Relaxed crystal structures

Ti3O4 (P-1), relaxed in r2SCAN+U:
{"group": "P-1", "cell": {"a": 5.066, "b": 5.101, "c": 12.88, "alpha": 97.53, "beta": 98.5, "gamma": 106.2}, "sites": [["Ti", "2i", 0.007, 0.2722, 0.0605], ["Ti", "2i", 0.1067, 0.8559, 0.2108], ["Ti", "2i", 0.2143, 0.9736, 0.4281], ["Ti", "2i", 0.281, 0.533, 0.5714], ["Ti", "2i", 0.3979, 0.6422, 0.8027], ["Ti", "2i", 0.481, 0.2187, 0.9419], ["O", "2i", 0.0147, 0.7788, 0.5435], ["O", "2i", 0.0996, 0.3476, 0.6834], ["O", "2i", 0.1729, 0.9412, 0.8294], ["O", "2i", 0.2132, 0.4603, 0.9377], ["O", "2i", 0.2757, 0.0494, 0.0703], ["O", "2i", 0.3148, 0.594, 0.1695], ["O", "2i", 0.4038, 0.1522, 0.3137], ["O", "2i", 0.4597, 0.725, 0.4611]]}

Ti3O4 (C2/m), relaxed in r2SCAN+U:
{"group": "C2/m", "cell": {"a": 9.544, "b": 4.182, "c": 8.625, "beta": 117.28}, "sites": [["Ti", "4i", 0.6139, 0, 0.9257], ["Ti", "4i", 0.6341, 0, 0.4325], ["Ti", "4i", 0.1428, 0, 0.6962], ["O", "4i", 0.6218, 0, 0.185], ["O", "4i", 0.152, 0, 0.937], ["O", "4i", 0.1095, 0, 0.4378], ["O", "4i", 0.6154, 0, 0.6755]]}

Ti10O13 (C2/m), relaxed in r2SCAN+U:
{"group": "C2/m", "cell": {"a": 9.443, "b": 4.205, "c": 12.49, "beta": 94.72}, "sites": [["Ti", "4i", 0.3126, 0, 0.0707], ["Ti", "4i", 0.5995, 0, 0.1514], ["Ti", "4i", 0.9323, 0, 0.2329], ["Ti", "4i", 0.215, 0, 0.3113], ["Ti", "4i", 0.8494, 0, 0.4564], ["O", "2b", 0, 0.5, 0], ["O", "4i", 0.8021, 0, 0.0858], ["O", "4i", 0.1238, 0, 0.1508], ["O", "4i", 0.4055, 0, 0.2305], ["O", "4i", 0.7323, 0, 0.301], ["O", "4i", 0.033, 0, 0.3867], ["O", "4i", 0.32, 0, 0.4623]]}

Ti10O13 (C2/m), relaxed in r2SCAN:
{"group": "C2/m", "cell": {"a": 9.357, "b": 4.065, "c": 12.27, "beta": 95.51}, "sites": [["Ti", "4i", 0.3158, 0, 0.0665], ["Ti", "4i", 0.6063, 0, 0.1552], ["Ti", "4i", 0.9478, 0, 0.2362], ["Ti", "4i", 0.2139, 0, 0.3096], ["Ti", "4i", 0.8477, 0, 0.4687], ["O", "2b", 0, 0.5, 0], ["O", "4i", 0.8064, 0, 0.086], ["O", "4i", 0.1243, 0, 0.1446], ["O", "4i", 0.4129, 0, 0.2285], ["O", "4i", 0.742, 0, 0.3063], ["O", "4i", 0.0363, 0, 0.3888], ["O", "4i", 0.3389, 0, 0.4599]]}

Ti5O6 (Cm), relaxed in r2SCAN+U:
{"group": "Cm", "cell": {"a": 5.238, "b": 8.961, "c": 5.282, "beta": 108.87}, "sites": [["Ti", "2a", 0, 0, 0], ["Ti", "4b", 0.0171, 0.163, 0.5018], ["Ti", "4b", 0.0299, 0.3492, 0.0108], ["O", "2a", 0.2711, 0, 0.7648], ["O", "2a", 0.7767, 0, 0.2835], ["O", "4b", 0.2504, 0.1736, 0.2364], ["O", "4b", 0.276, 0.3196, 0.7608]]}

Ti5O6 (Cc), relaxed in r2SCAN+U:
{"group": "Cc", "cell": {"a": 5.213, "b": 8.991, "c": 10.153, "beta": 99.69}, "sites": [["Ti", "4a", 0, 0.074, 0], ["Ti", "4a", 0.0137, 0.2406, 0.5076], ["Ti", "4a", 0.0479, 0.4205, 0.0046], ["Ti", "4a", 0.257, 0.0876, 0.7525], ["Ti", "4a", 0.2743, 0.252, 0.2565], ["O", "4a", 0.13, 0.4129, 0.3796], ["O", "4a", 0.1491, 0.2464, 0.8868], ["O", "4a", 0.166, 0.0842, 0.3837], ["O", "4a", 0.3683, 0.0833, 0.121], ["O", "4a", 0.3985, 0.4212, 0.1421], ["O", "4a", 0.3999, 0.2399, 0.618]]}

Ti7O9 (C2/m), relaxed in r2SCAN+U:
{"group": "C2/m", "cell": {"a": 9.573, "b": 4.214, "c": 17.537, "beta": 104.29}, "sites": [["Ti", "4i", 0.3716, 0, 0.0342], ["Ti", "4i", 0.796, 0, 0.1356], ["Ti", "4i", 0.5335, 0, 0.1925], ["Ti", "4i", 0.2431, 0, 0.2535], ["Ti", "4i", 0.9794, 0, 0.3142], ["Ti", "4i", 0.4095, 0, 0.4096], ["Ti", "4i", 0.1449, 0, 0.4695], ["O", "4i", 0.8356, 0, 0.029], ["O", "4i", 0.585, 0, 0.0842], ["O", "4i", 0.3077, 0, 0.1443], ["O", "4i", 0.0124, 0, 0.1984], ["O", "4i", 0.762, 0, 0.2501], ["O", "4i", 0.4709, 0, 0.3014], ["O", "4i", 0.1948, 0, 0.3619], ["O", "4i", 0.9174, 0, 0.4226], ["O", "4i", 0.6263, 0, 0.475]]}
